Relaxed structures from a DFT study of these cases:
- an O vacancy with added N near the interface of amorphous Al2O3 on amorphous InGaZnO4
- an O vacancy near the interface of amorphous Al2O3 on amorphous InGaZnO4

They can include metastable forms and reference structures, such as a clean host or a free molecule. Learned potentials proposed many of the starting structures, and made any amorphous part.

A periodic cell (Al52Ga20In20NO157Zn20, charge +2, net moment 1 μB), relaxed in r2SCAN:
270
Lattice="11 0 0 0 11 0 0 0 25.6374" pbc="T T T"
O 7.612 9.487 0.233
O 0.328 9.919 0.246
Ga 8.312 3.782 0.349
In 2.595 3.946 0.506
O 5.7 7.148 0.604
Zn 3.606 0.54 0.734
Zn 7.088 0.285 0.788
Ga 5.703 5.286 1.103
O 8.97 5.359 1.113
In 3.595 7.505 1.096
In 9.454 9.101 1.058
O 5.884 3.251 1.192
In 10.968 6.158 1.228
O 1.424 7.726 1.154
O 3.851 5.378 1.336
O 9.111 2.676 1.616
O 3.366 9.798 1.602
O 3.121 2.213 1.654
Zn 0.008 2.9 1.661
O 0.436 0.979 1.758
Zn 1.49 9.649 1.87
O 0.941 4.472 2.193
O 5.826 0.286 2.373
O 8.764 10.664 2.398
O 9.627 7.572 2.549
Ga 5.775 2.123 2.579
O 6.389 5.566 2.882
Zn 8.439 5.84 2.975
Ga 10.346 0.324 3.068
O 4.303 7.687 3.096
Ga 2.829 2.028 3.441
Zn 8.831 2.896 3.509
O 0.358 9.738 3.483
In 4.271 9.872 3.507
O 0.994 6.715 3.696
O 7.15 2.1 3.813
O 4.575 2.694 3.889
Zn 4.954 4.708 3.977
Ga 1.307 4.872 3.983
Ga 10.7 8.001 4.002
O 2.891 0.354 4.139
In 7.353 10.924 4.116
Zn 2.829 7.118 4.219
O 9.343 4.559 4.264
In 6.023 7.317 4.314
O 1.614 3 4.364
O 10.077 1.469 4.473
O 6.013 9.381 4.49
O 3.169 5.201 4.566
O 7.93 6.898 4.995
Zn 1.578 10.204 5.006
O 2.912 8.823 5.096
O 8.749 10.034 5.434
Ga 5.679 2.419 5.491
O 6.135 4.225 5.525
Zn 0.072 2.949 5.634
O 10.646 8.136 5.809
O 6.552 0.884 5.907
O 0.801 4.888 5.886
In 8.229 4.982 5.949
O 5.062 6.811 6.143
In 9.735 0.527 6.446
In 2.738 4.025 6.361
O 4.081 2.296 6.548
In 8.637 8.232 6.599
Zn 0.238 6.495 6.736
O 0.786 10.733 6.7
In 3.807 8.242 6.897
O 9.673 2.603 7.003
Zn 2.661 0.906 7.058
O 1.434 2.496 7.142
O 4.104 10.366 7.26
Zn 5.596 5.355 7.38
O 9.359 6.282 7.382
O 1.706 7.629 7.578
In 6.282 10.781 7.603
O 7.373 4.414 7.778
O 6.999 8.799 7.808
Ga 0.741 9.227 7.802
O 3.94 4.48 8.005
O 8.363 0.38 8.08
In 8.025 2.518 8.436
O 6.01 1.83 8.543
Ga 4.333 2.674 8.485
O 10.048 9.003 8.568
In 0.187 2.993 8.765
Zn 8.498 5.472 9.001
O 4.13 8.286 8.998
O 3.243 1.133 9.089
Ga 3.782 10.189 9.138
O 5.874 6.03 9.322
O 1.875 9.725 9.27
O 10.849 1.085 9.552
O 9.365 3.758 9.601
Zn 2.212 7.601 9.558
In 6.221 8.071 9.606
O 5.575 10.344 9.849
In 9.261 10.86 9.908
O 1.669 3.803 9.95
Zn 1.542 0.441 10.091
Ga 9.934 7.845 10.076
O 8.27 7.001 10.211
O 4.514 3.325 10.319
O 0.451 6.893 10.323
Zn 6.033 1.357 10.441
Ga 4.631 5.185 10.361
O 7.99 1.454 10.546
O 3.152 6.349 10.724
Ga 2.854 2.876 11.12
O 9.669 9.318 11.238
In 1.234 5.286 11.489
In 9.118 2.822 11.622
O 2.081 1.318 11.684
O 3.299 9.255 11.738
Zn 7.426 6.179 11.885
O 5.829 8.303 11.895
Zn 4.959 10.265 11.892
Ga 4.136 7.395 11.978
O 5.136 1.194 12.074
O 10.821 3.78 12.118
O 5.332 5.765 12.092
O 2.809 4.139 12.424
O 7.911 4.41 12.398
O 10.051 1.169 12.811
Ga 9.731 8.854 13.016
Ga 0.888 1.262 13.07
O 8.246 7.637 13.186
O 0.509 8.257 13.324
Ga 2.255 9.133 13.271
Zn 4.24 4.762 13.467
O 3.182 7.337 13.515
Ga 5.925 1.76 13.601
O 0.75 5.543 13.615
O 6.233 10.132 13.619
Ga 6.608 8.274 13.699
O 7.711 2.241 13.917
Al 0.008 4.002 13.851
O 1.43 10.724 13.914
Al 7.842 4.036 14.104
O 0.981 2.617 14.296
O 5.353 3.355 14.317
N 5.952 0.071 14.535
Al 0.68 6.962 14.54
O 9.39 9.899 14.475
In 9.248 1.017 14.804
O 9.498 4.002 14.816
O 7.328 5.506 15.034
O 3.064 9.233 15.065
O 5.722 7.665 15.246
O 4.108 5.702 15.333
Al 3.572 7.518 15.326
O 10.18 7.202 15.419
Al 1.878 10.393 15.648
O 1.915 6.793 15.755
O 2.981 3.444 15.886
Al 5.768 5.849 15.946
Al 8.658 6.438 15.922
Al 9.797 8.932 15.895
Al 4.688 3.1 15.984
Al 1.336 2.552 16.069
Al 2.381 5.091 16.137
O 2.13 0.99 16.256
O 8.224 8.191 16.327
Al 6.129 0.213 16.426
O 7.931 0.269 16.391
O 10.46 1.917 16.361
O 0.648 4.288 16.375
O 0.359 9.643 16.387
O 5.098 1.559 16.571
Al 9.852 3.635 16.672
O 5.703 4.267 16.873
Al 6.609 8.28 17.014
O 5.511 9.684 16.974
O 8.084 2.858 17.203
O 8.913 5.192 17.165
O 3.901 7.639 17.296
O 6.641 6.487 17.431
Al 7.296 4.364 17.619
O 2.628 10.097 17.608
Al 8.09 1.245 17.846
O 2.566 5.228 17.899
Al 4.097 9.27 17.907
Al 2.44 0.945 18.029
O 1.491 2.538 18.077
Al 0.895 9.548 18.107
Al 2.737 6.871 18.404
Al 1.131 4.325 18.536
O 6.579 0.556 18.586
O 10.274 3.497 18.553
O 1.387 7.955 18.649
O 10.196 9.092 18.721
Al 10.93 1.839 18.829
O 6.93 8.54 18.785
O 0.906 0.193 18.904
O 9.405 0.861 18.909
O 0.111 5.75 18.893
O 3.688 1.192 19.188
Al 7.271 6.796 19.182
O 7.517 4.714 19.34
Al 9.483 5.024 19.304
Al 10.703 7.424 19.353
Al 5.33 1.457 19.53
O 8.978 6.799 19.466
O 4.58 9.252 19.655
Al 6.409 9.898 19.849
Al 9.477 10.306 19.768
O 3.511 6.736 20
O 1.866 4.272 20.331
O 6.018 6.353 20.36
O 6.151 2.726 20.495
O 0.519 1.903 20.556
O 7.975 10.288 20.612
Al 0.974 0.183 20.834
Al 6.23 4.584 20.797
Al 4.914 7.671 20.78
O 5.499 0.268 20.88
O 2.168 9.855 20.895
O 9.855 4.654 21.013
Al 2.995 5.435 21.058
O 0.159 7.453 21.068
Al 3.921 10.144 21.223
O 10.463 10.353 21.182
Al 1.374 3.045 21.506
O 6.238 8.762 21.471
O 4.432 4.497 21.582
Al 1.679 8.173 21.819
Al 6.689 1.623 21.922
Al 0.144 5.759 21.877
O 3.706 8.378 22.017
O 1.941 6.315 22.185
Al 7.609 9.611 22.211
O 8.337 2.321 22.324
O 7.237 4.841 22.313
O 2.772 2.398 22.449
Al 8.913 4.199 22.446
O 1.028 0.443 22.634
O 0.591 4.03 22.705
Al 4.194 3.343 22.916
O 3.932 10.92 22.882
O 6.971 0.086 23.039
Al 10.627 10.237 22.976
O 9.84 5.929 23.127
O 9.081 9.073 23.051
O 5.663 2.393 23.158
O 0.805 8.847 23.307
Al 2.515 0.854 23.361
O 5.06 6.45 23.424
Al 6.596 5.758 23.704
Al 4.197 7.91 23.663
Al 9.311 7.443 23.804
Al 5.399 10.834 23.881
Al 8.802 1.776 23.957
O 9.38 3.57 24.236
O 7.603 7.153 24.205
O 10.034 0.536 24.264
O 5.412 9.106 24.286
Al 0.157 3.983 24.38
O 4.081 3.481 24.677
O 2.867 8.022 24.766
O 2.207 0.563 25.023
Al 5.755 2.668 25.049
Al 1.085 8.378 25.047
O 6.7 4.602 25.084
O 7.554 1.975 25.215
Al 6.614 8.216 25.242
O 5.259 0.844 25.316
O 1.03 5.201 25.262
O 10.301 7.665 25.258
O 0.641 2.604 25.366
Al 0.502 0.761 25.543

A periodic cell (Al52Ga20In20NO157Zn20, charge +2, net moment 1 μB), relaxed in r2SCAN:
270
Lattice="11 0 0 0 11 0 0 0 25.6374" pbc="T T T"
O 7.604 9.489 0.235
O 0.314 9.914 0.256
Ga 8.307 3.804 0.382
In 2.584 3.956 0.534
O 5.69 7.15 0.618
Zn 3.572 0.557 0.747
Zn 7.095 0.288 0.824
Ga 5.692 5.292 1.121
O 8.959 5.385 1.132
In 3.582 7.514 1.106
In 9.445 9.103 1.063
O 5.857 3.255 1.213
In 10.963 6.162 1.234
O 1.415 7.73 1.155
O 3.841 5.388 1.358
O 9.111 2.696 1.636
O 3.353 9.811 1.611
O 3.093 2.219 1.677
Zn 0.012 2.899 1.691
O 0.415 0.975 1.771
Zn 1.479 9.65 1.88
O 0.939 4.485 2.202
O 5.823 0.3 2.396
O 8.746 10.674 2.398
Ga 5.769 2.135 2.607
O 9.634 7.583 2.551
O 6.383 5.574 2.89
Zn 8.436 5.861 2.996
Ga 10.327 0.323 3.087
O 4.292 7.699 3.099
Ga 2.818 2.046 3.469
Zn 8.839 2.906 3.534
O 0.355 9.748 3.492
In 4.258 9.884 3.52
O 1.007 6.724 3.707
O 7.148 2.127 3.834
O 4.565 2.71 3.911
Zn 4.937 4.728 3.978
Ga 1.298 4.881 4.003
Ga 10.71 8.006 4.002
In 7.339 10.949 4.138
O 2.893 0.375 4.167
O 9.365 4.578 4.266
Zn 2.843 7.122 4.259
In 6.024 7.337 4.302
O 1.58 3.011 4.365
O 10.068 1.479 4.483
O 6.008 9.396 4.493
O 3.158 5.198 4.596
O 7.928 6.906 4.985
Zn 1.573 10.218 5.018
O 2.91 8.843 5.101
O 8.751 10.065 5.431
Ga 5.672 2.457 5.515
O 6.128 4.264 5.525
Zn 0.091 2.955 5.665
O 10.636 8.152 5.802
O 6.519 0.908 5.92
O 0.805 4.916 5.919
In 8.264 4.997 5.957
O 5.01 6.834 6.097
In 2.738 4.089 6.431
In 9.736 0.546 6.464
O 4.086 2.376 6.594
In 8.633 8.259 6.589
O 0.788 10.769 6.704
Zn 0.23 6.532 6.752
In 3.821 8.289 6.911
O 9.682 2.627 7.012
Zn 2.675 0.944 7.077
O 1.451 2.537 7.177
Zn 5.621 5.387 7.3
O 4.077 10.402 7.275
O 9.349 6.312 7.392
O 1.706 7.674 7.571
In 6.276 10.814 7.625
O 7.383 4.406 7.755
O 6.98 8.822 7.76
Ga 0.75 9.278 7.82
O 8.367 0.401 8.091
O 3.972 4.542 8.086
In 8.026 2.534 8.455
Ga 4.348 2.693 8.537
O 10.048 9.031 8.549
O 6.016 1.862 8.581
In 0.171 3.03 8.789
Zn 8.445 5.498 9.001
O 4.132 8.318 9.023
O 3.26 1.156 9.109
O 5.905 6.115 9.175
Ga 3.794 10.214 9.174
O 1.875 9.75 9.297
O 10.87 1.095 9.506
Zn 2.17 7.616 9.537
O 9.347 3.789 9.614
In 6.249 8.137 9.599
O 5.61 10.382 9.793
In 9.279 10.9 9.928
O 1.681 3.829 9.954
Ga 9.929 7.867 10.045
Zn 1.562 0.496 10.086
Ga 4.592 5.259 10.128
O 8.255 7.056 10.189
O 0.421 6.883 10.3
O 4.518 3.381 10.353
Zn 6.036 1.28 10.47
O 7.982 1.466 10.546
O 3.125 6.367 10.665
Ga 2.866 2.938 11.158
O 9.699 9.338 11.214
In 1.197 5.277 11.483
O 2.112 1.353 11.687
In 9.063 2.838 11.652
O 3.314 9.312 11.75
O 5.388 5.928 11.852
Zn 7.455 6.248 11.881
Ga 4.15 7.485 11.859
O 5.824 8.483 11.882
O 10.837 3.678 12.103
O 5.167 1.184 12.152
Zn 4.971 10.295 12.189
O 7.955 4.49 12.386
O 2.801 4.181 12.483
O 10.037 1.079 12.731
Ga 0.866 1.245 13.02
Ga 9.726 8.884 12.988
Zn 4.308 5.029 13.231
O 8.226 7.72 13.159
Ga 2.235 9.125 13.235
O 0.517 8.254 13.272
O 3.211 7.234 13.413
O 0.599 5.529 13.539
Ga 5.912 1.905 13.617
Ga 6.588 8.401 13.67
O 7.72 2.212 13.805
Al 10.909 3.972 13.85
O 1.453 10.722 13.888
O 6.216 10.182 14.038
O 5.683 3.782 14.054
Al 7.652 4.082 14.069
O 0.871 2.564 14.276
Al 0.697 6.942 14.45
O 9.48 9.889 14.491
In 9.247 1.011 14.727
O 9.375 3.94 14.801
O 7.388 5.623 15.045
O 5.582 7.577 15.02
O 3.067 9.168 15.001
Al 3.632 7.443 15.22
N 5.056 1.798 15.334
O 4.186 5.542 15.327
O 10.248 7.167 15.406
Al 4.612 3.626 15.625
O 1.954 6.727 15.628
Al 1.921 10.366 15.614
Al 6.198 10.654 15.715
O 2.883 3.46 15.787
Al 5.843 5.991 15.943
Al 8.743 6.396 15.915
Al 9.909 8.893 15.871
Al 1.28 2.514 16.025
Al 2.208 5.05 16.123
O 7.792 0.216 16.214
O 4.888 0.773 16.151
O 2.1 0.969 16.224
O 0.536 4.26 16.26
O 10.414 1.859 16.355
O 8.348 8.172 16.372
O 0.446 9.59 16.39
Al 9.788 3.571 16.639
O 5.758 4.307 16.816
O 5.678 9.5 16.934
O 8.021 2.754 17.202
O 8.873 5.137 17.178
O 3.87 7.575 17.223
Al 6.909 8.334 17.292
O 6.614 6.599 17.502
Al 7.292 4.269 17.631
O 2.721 10.092 17.601
Al 7.937 1.097 17.747
Al 4.176 9.193 17.822
O 2.492 5.185 17.864
Al 2.463 0.959 17.977
O 1.43 2.524 18.013
Al 0.955 9.516 18.113
Al 2.758 6.821 18.376
O 10.225 3.444 18.533
Al 1.129 4.254 18.608
O 1.41 7.905 18.637
O 6.549 0.51 18.694
Al 10.863 1.763 18.73
O 10.229 9.055 18.731
O 9.349 0.73 18.759
O 0.943 0.172 18.866
O 0.119 5.692 18.908
O 3.765 1.452 18.964
O 7.131 8.569 18.993
O 7.47 4.697 19.344
Al 9.489 4.969 19.295
Al 7.294 6.72 19.267
Al 10.723 7.384 19.343
O 9.005 6.735 19.461
Al 5.325 1.455 19.584
O 4.617 9.165 19.596
Al 9.412 10.25 19.756
Al 6.385 9.953 19.906
O 3.534 6.663 19.972
O 1.867 4.211 20.347
O 6.035 6.341 20.439
O 0.477 1.876 20.491
O 6.177 2.691 20.569
O 7.946 10.386 20.7
Al 0.949 0.16 20.79
Al 6.214 4.553 20.848
Al 4.906 7.654 20.762
O 5.329 0.229 20.883
O 2.17 9.845 20.881
O 9.841 4.623 21.014
Al 2.99 5.394 21.058
O 0.153 7.43 21.063
O 10.448 10.319 21.149
Al 3.911 10.076 21.273
Al 1.326 2.981 21.51
O 6.183 8.797 21.516
O 4.425 4.467 21.598
Al 1.659 8.147 21.822
Al 0.13 5.735 21.87
Al 6.726 1.657 22.003
O 3.679 8.326 22.007
O 1.926 6.277 22.17
O 7.237 4.823 22.345
Al 7.571 9.629 22.254
O 8.364 2.327 22.384
O 2.754 2.372 22.452
Al 8.923 4.203 22.477
O 0.997 0.453 22.594
O 0.555 3.988 22.709
Al 4.167 3.325 22.944
O 3.884 10.859 22.933
Al 10.607 10.238 22.953
O 6.911 0.1 23.059
O 9.826 5.928 23.115
O 9.061 9.078 23.058
O 5.655 2.412 23.199
O 0.793 8.851 23.299
Al 2.48 0.827 23.36
O 5.046 6.425 23.451
Al 6.588 5.748 23.728
Al 4.189 7.889 23.67
Al 9.3 7.442 23.804
Al 5.358 10.822 23.919
Al 8.824 1.8 24.021
O 7.594 7.149 24.213
O 10.036 0.535 24.274
O 9.378 3.591 24.285
O 5.4 9.088 24.299
Al 0.162 3.972 24.399
O 4.054 3.475 24.7
O 2.852 8.017 24.763
O 2.177 0.552 25.024
Al 1.072 8.382 25.049
Al 5.738 2.665 25.082
O 6.694 4.603 25.114
O 7.546 1.971 25.248
O 5.235 0.845 25.341
O 1.028 5.203 25.262
O 10.295 7.663 25.252
Al 6.608 8.212 25.257
O 0.63 2.598 25.387
Al 0.484 0.756 25.564

A periodic cell (Al52Ga20In20NO157Zn20, charge -1), relaxed in r2SCAN:
270
Lattice="11 0 0 0 11 0 0 0 25.6374" pbc="T T T"
O 7.615 9.486 0.248
Ga 8.313 3.746 0.324
O 0.324 9.919 0.271
In 2.609 3.93 0.495
Zn 6.917 0.246 0.63
Zn 3.669 0.5 0.712
O 5.748 7.174 0.669
Ga 5.726 5.284 1.1
O 8.999 5.322 1.086
In 3.612 7.496 1.102
O 1.419 7.7 1.147
In 9.447 9.088 1.115
O 5.923 3.223 1.181
In 10.981 6.131 1.18
O 3.87 5.373 1.325
O 3.131 2.194 1.618
O 9.086 2.644 1.603
O 3.386 9.734 1.567
Zn 10.986 2.872 1.655
O 0.456 0.965 1.762
Zn 1.522 9.621 1.865
O 5.633 0.308 2.139
O 0.936 4.443 2.187
Ga 5.813 2.071 2.561
O 9.698 7.503 2.564
O 8.872 10.52 2.6
O 6.427 5.538 2.89
Zn 8.477 5.772 2.948
Ga 10.453 0.287 3.137
O 4.38 7.683 3.109
Ga 2.89 1.983 3.408
In 4.409 9.872 3.426
Zn 8.835 2.801 3.516
O 0.469 9.689 3.519
O 1.135 6.68 3.715
O 7.158 1.93 3.821
O 4.63 2.648 3.889
Zn 5.028 4.669 4.022
Ga 1.354 4.819 3.971
Ga 10.812 7.931 3.994
O 2.977 0.294 4.071
O 9.292 4.5 4.24
Zn 2.96 7.079 4.307
In 6.125 7.338 4.3
O 6.211 9.418 4.338
O 1.671 2.929 4.352
In 7.641 10.915 4.409
O 10.065 1.46 4.469
O 3.217 5.131 4.567
Zn 1.717 10.136 5.007
O 7.987 6.899 5.064
O 3.079 8.797 5.156
Ga 5.714 2.323 5.518
O 6.192 4.129 5.544
Zn 0.074 2.758 5.626
O 0.787 4.771 5.842
O 10.735 8.039 5.793
O 8.938 10.103 5.818
In 8.274 4.955 5.969
O 6.648 0.869 6.084
O 5.112 6.749 6.082
In 2.741 3.908 6.313
O 4.097 2.198 6.538
Zn 0.31 6.397 6.718
In 8.745 8.183 6.716
O 0.985 10.624 6.736
In 3.97 8.208 6.967
In 9.936 0.381 7.108
Zn 2.727 0.788 7.104
O 1.442 2.418 7.148
O 9.683 2.508 7.102
Zn 5.622 5.294 7.357
O 9.443 6.19 7.389
O 4.201 10.303 7.386
O 1.833 7.476 7.567
O 7.425 4.402 7.803
O 6.986 8.735 7.807
Ga 0.876 9.063 7.765
In 6.348 10.78 7.83
O 3.938 4.412 7.954
O 10.156 8.865 8.429
O 8.335 0.33 8.503
In 8.004 2.525 8.542
Ga 4.305 2.625 8.494
O 5.983 1.855 8.661
In 0.202 3.016 8.76
Zn 8.54 5.485 9.038
O 3.24 1.089 9.083
O 4.184 8.204 9.073
O 10.834 0.942 9.22
O 5.867 6.002 9.242
O 1.914 9.621 9.289
Ga 3.825 10.09 9.288
Zn 2.218 7.496 9.576
O 9.439 3.802 9.652
In 6.293 8.036 9.661
Zn 1.522 0.406 9.946
O 5.599 10.347 9.949
O 1.615 3.854 9.991
Ga 9.959 7.918 10.057
O 8.299 7.046 10.196
O 4.437 3.329 10.335
Ga 4.626 5.197 10.305
O 0.427 6.882 10.353
In 9.276 0.212 10.479
Zn 5.916 1.562 10.638
O 7.863 1.781 10.658
O 3.116 6.287 10.77
Ga 2.784 2.907 11.146
O 9.747 9.353 11.241
O 1.999 1.314 11.538
In 1.156 5.296 11.604
In 9.088 3.056 11.733
O 3.409 9.278 11.712
O 5.935 8.206 11.881
O 5.316 5.732 11.996
Zn 7.422 6.386 12.028
Ga 4.208 7.366 11.977
Zn 5.075 10.289 12.036
O 5.064 1.273 12.269
O 10.931 3.645 12.301
O 10.048 1.019 12.354
O 8.048 4.657 12.484
O 2.716 4.064 12.554
Ga 0.822 1.216 12.919
Ga 9.794 8.955 13.062
O 8.294 7.829 13.233
Ga 2.322 9.122 13.249
Zn 4.323 4.556 13.343
O 0.538 8.296 13.365
O 3.207 7.38 13.481
O 0.526 5.614 13.636
O 6.393 10.345 13.572
O 7.743 2.169 13.7
Ga 6.045 1.276 13.839
Ga 6.683 8.576 13.757
O 1.519 10.753 13.805
Al 0.021 3.982 14.095
Al 7.676 4.039 14.106
O 5.87 4.087 14.284
O 0.681 2.309 14.368
O 9.54 10.095 14.49
Al 0.612 7.019 14.617
In 9.29 1.212 14.829
O 9.385 3.706 14.858
O 7.571 5.6 15.121
O 3.06 9.242 15.09
O 5.737 7.674 15.158
O 4.061 5.735 15.323
Al 3.625 7.52 15.301
N 5.365 1.434 15.51
Al 5.793 5.449 15.519
O 10.174 7.356 15.567
Al 1.902 10.477 15.555
O 1.924 6.803 15.73
O 3.01 3.41 15.775
O 0.629 4.257 15.976
Al 2.447 5.081 16.039
Al 9.79 9.109 15.962
Al 1.369 2.52 16.081
Al 8.63 6.607 16.128
O 2.173 0.992 16.318
O 8.173 8.388 16.335
O 8.013 0.353 16.377
Al 4.6 2.818 16.368
O 0.432 9.75 16.365
Al 6.203 0.3 16.561
O 10.49 1.922 16.628
Al 9.835 3.671 16.702
O 5.684 4.212 16.883
Al 6.495 8.204 16.895
O 5.519 9.727 16.868
O 8.111 3.008 17.243
O 9.066 5.274 17.247
O 3.94 7.662 17.286
O 6.828 6.447 17.39
Al 7.272 4.541 17.591
Al 8.106 1.381 17.822
O 2.476 5.229 17.821
O 2.74 10.211 17.767
O 4.221 2.046 17.946
Al 4.151 9.287 17.865
Al 2.633 1.094 18.138
O 1.552 2.63 18.066
Al 0.978 9.648 18.072
Al 2.702 6.885 18.315
O 6.484 0.771 18.365
O 10.379 3.605 18.544
O 1.381 8.006 18.555
O 10.224 9.18 18.645
Al 10.931 1.867 18.671
Al 1.184 4.338 18.704
O 6.758 8.53 18.724
O 0.867 0.259 18.862
O 9.345 0.975 18.953
O 0.198 5.814 19.034
Al 9.501 5.122 19.233
Al 7.26 6.846 19.17
O 7.519 4.818 19.346
Al 10.73 7.522 19.33
Al 5.121 1.615 19.42
O 8.993 6.91 19.4
O 4.548 9.335 19.661
Al 9.511 10.386 19.705
O 3.35 0.94 19.904
O 3.46 6.751 19.929
Al 6.375 9.864 19.876
O 6.035 2.847 20.437
O 1.955 4.236 20.367
O 5.976 6.434 20.359
O 0.496 1.966 20.485
O 7.999 10.187 20.496
Al 0.992 0.246 20.746
O 5.659 0.389 20.729
Al 6.21 4.669 20.772
Al 4.828 7.757 20.751
O 2.078 9.787 20.874
Al 3.752 10.513 20.903
O 9.796 4.746 20.968
Al 2.981 5.497 21.064
O 0.121 7.558 21.066
O 10.446 10.453 21.153
Al 1.36 3.023 21.516
O 6.215 8.803 21.476
O 4.423 4.616 21.636
Al 6.646 1.69 21.785
Al 0.073 5.827 21.811
Al 1.688 8.204 21.807
O 3.627 8.224 22.035
Al 7.642 9.628 22.141
O 1.842 6.296 22.152
O 8.314 2.355 22.254
O 7.232 4.881 22.305
Al 8.912 4.213 22.403
O 2.752 2.483 22.535
O 1.062 0.501 22.569
O 0.475 3.995 22.656
O 3.931 10.956 22.698
Al 4.2 3.413 22.917
Al 10.656 10.278 22.917
O 6.995 0.112 22.956
O 9.091 9.097 23.017
O 5.668 2.445 23.093
O 9.826 5.964 23.119
Al 2.543 0.871 23.327
O 0.807 8.891 23.318
O 5.065 6.438 23.622
Al 6.622 5.767 23.72
Al 4.174 7.896 23.658
Al 5.384 10.816 23.705
Al 9.315 7.482 23.791
Al 8.768 1.752 23.878
O 10.047 0.548 24.213
O 9.356 3.551 24.218
O 7.613 7.178 24.207
Al 0.142 3.943 24.347
O 5.394 9.124 24.262
O 4.12 3.51 24.686
O 2.858 8.027 24.783
O 2.23 0.529 24.989
Al 5.762 2.662 24.997
Al 1.079 8.399 25.046
O 5.22 0.837 25.142
O 6.733 4.604 25.093
O 7.537 1.946 25.159
O 1.038 5.154 25.231
Al 6.595 8.226 25.225
O 10.291 7.682 25.263
O 0.636 2.579 25.359
Al 0.522 0.745 25.532
